Relaxed surfaces of OLi2 (Pnma)

Miller indices refer to the conventional cell with roughly a = 5.0 Å, b = 3.1 Å, c = 5.8 Å. A slab's termination, or an adsorbate's site, needn't be the most stable one. Unless it was free, the lattice is the bulk crystal's, which may come from another functional.

A (001) slab (16 Li and 8 O atoms), relaxed in r2SCAN:
24
Lattice="3.0898 0 0 0 5.0545 0 0 0 24.6286" pbc="T T F"
Li 0.772 2.868 7.004
Li 2.317 0.556 7.431
O 2.317 3.782 7.484
O 0.772 1.274 8.355
Li 0.772 4.374 8.47
Li 2.317 2.433 8.736
Li 2.317 4.983 10.008
Li 0.772 1.825 10.332
O 0.772 3.791 10.347
Li 2.317 3.207 11.343
O 2.317 1.269 11.389
Li 0.772 5.05 11.787
Li 0.772 2.523 12.842
O 2.317 3.797 13.24
Li 2.317 0.68 13.286
O 0.772 1.264 14.282
Li 0.772 4.352 14.297
Li 2.317 2.455 14.621
Li 2.317 4.961 15.893
Li 0.772 1.847 16.159
O 0.772 3.802 16.274
O 2.317 1.255 17.145
Li 2.317 3.083 17.198
Li 0.772 0.341 17.624

A (100) slab (24 Li and 12 O atoms), relaxed in r2SCAN:
36
Lattice="3.0898 0 0 0 5.8133 0 0 0 29.1133" pbc="T T F"
Li 2.317 4.016 7.402
Li 2.317 0.58 7.596
O 0.772 5.103 8.03
O 2.317 2.288 8.342
Li 0.772 3.191 8.746
Li 0.772 0.888 9.303
Li 2.317 4.761 9.661
Li 2.317 2.384 10.237
O 0.772 3.504 10.743
O 2.317 0.526 10.776
Li 0.772 5.368 11.32
Li 0.772 2 11.98
Li 2.317 3.848 12.084
Li 2.317 0.462 12.74
O 2.317 2.333 13.304
O 0.772 5.237 13.281
Li 0.772 3.375 13.845
Li 0.772 0.918 14.504
Li 2.317 4.895 14.609
Li 2.317 2.438 15.268
O 2.317 0.577 15.832
O 0.772 3.481 15.809
Li 0.772 5.351 16.374
Li 0.772 1.966 17.029
Li 2.317 3.813 17.133
Li 2.317 0.446 17.793
O 0.772 5.288 18.338
O 2.317 2.309 18.371
Li 0.772 3.429 18.877
Li 0.772 1.052 19.452
Li 2.317 4.926 19.811
Li 2.317 2.622 20.367
O 0.772 3.525 20.772
O 2.317 0.71 21.083
Li 0.772 5.233 21.518
Li 0.772 1.798 21.711

A (011) slab (32 Li and 16 O atoms), relaxed in r2SCAN:
48
Lattice="5.0545 0 0 0 6.5834 0 0 0 24.4768" pbc="T T F"
Li 2.114 0.149 7.303
Li 0.413 3.441 7.303
Li 4.261 1.611 7.773
Li 3.32 4.902 7.773
O 1.124 1.65 7.859
O 1.403 4.941 7.859
O 3.654 0.009 8.503
Li 2.078 3.199 8.481
O 3.928 3.301 8.503
Li 0.45 6.491 8.481
Li 2.39 1.108 9.344
Li 0.138 4.399 9.344
Li 0.173 2.093 9.743
Li 2.354 5.385 9.743
Li 4.27 0.077 10.387
Li 3.312 3.369 10.387
O 1.167 0.166 10.494
O 1.36 3.457 10.494
O 3.767 1.723 11.274
O 3.815 5.015 11.274
Li 1.832 1.821 11.369
Li 0.695 5.113 11.369
Li 4.995 3.013 12.06
Li 2.587 6.305 12.06
Li 0.06 0.67 12.417
Li 2.468 3.961 12.417
Li 3.222 1.862 13.108
Li 4.359 5.153 13.108
O 1.288 1.96 13.203
O 1.239 5.252 13.203
O 3.694 0.226 13.983
O 3.888 3.517 13.983
Li 1.743 0.315 14.09
Li 0.785 3.606 14.09
Li 4.882 1.59 14.734
Li 2.7 4.882 14.734
Li 2.665 2.575 15.133
Li 4.917 5.867 15.133
O 1.127 0.383 15.974
Li 2.977 0.484 15.996
O 1.4 3.674 15.974
Li 4.605 3.775 15.996
O 3.93 2.033 16.618
O 3.651 5.325 16.618
Li 0.793 2.072 16.704
Li 1.734 5.364 16.704
Li 4.641 0.243 17.174
Li 2.94 3.534 17.174

A (102) slab (40 Li and 20 O atoms), relaxed in r2SCAN:
60
Lattice="3.0898 0 0 0 11.6613 0 0 0 26.5633" pbc="T T F"
Li 1.811 6.383 7.015
Li 0.369 2.383 7.319
Li 0.48 10.75 7.513
Li 0.212 4.603 7.744
Li 0.432 8.489 7.659
O 1.8 3.488 7.801
O 0.263 6.581 7.751
O 1.991 9.633 8.025
O 0.481 0.746 8.426
Li 2.017 1.854 8.785
Li 2.065 11.364 9.017
Li 2.117 8.291 9.447
Li 0.648 6.363 9.542
Li 1.016 3.588 9.75
Li 0.625 9.944 10.027
Li 0.487 1.176 10.301
O 0.574 8.041 10.535
O 2.043 2.259 10.694
O 0.738 5.073 10.9
O 2.2 10.806 10.903
Li 2.271 6.284 11.297
Li 2.305 4.004 11.434
Li 2.217 9.061 11.688
Li 2.169 0.824 11.968
Li 0.674 10.82 12.056
Li 0.772 2.588 12.372
Li 0.675 7.6 12.48
Li 0.748 5.228 12.794
O 0.652 0.751 13.131
O 2.226 6.693 13.187
O 0.681 9.362 13.328
O 2.197 3.643 13.384
Li 2.293 10.827 13.721
Li 2.22 8.455 14.035
Li 2.317 1.806 14.143
Li 0.624 3.57 14.547
Li 2.219 5.235 14.46
Li 0.672 6.994 14.827
Li 0.76 0.39 15.081
Li 0.726 9.771 15.219
O 0.655 5.249 15.612
O 2.283 10.982 15.615
O 0.498 2.135 15.822
O 2.119 8.015 15.98
Li 2.032 3.218 16.215
Li 2.17 6.111 16.488
Li 2.56 0.805 16.765
Li 2.193 9.692 16.973
Li 0.572 7.764 17.069
Li 0.52 4.691 17.498
Li 0.473 2.54 17.73
O 2.026 3.648 18.09
O 0.446 6.422 18.49
O 0.255 0.906 18.714
O 1.808 9.474 18.764
Li 1.757 11.452 18.771
Li 1.977 7.566 18.856
Li 2.025 5.305 19.002
Li 1.914 2.011 19.196
Li 0.267 9.672 19.5
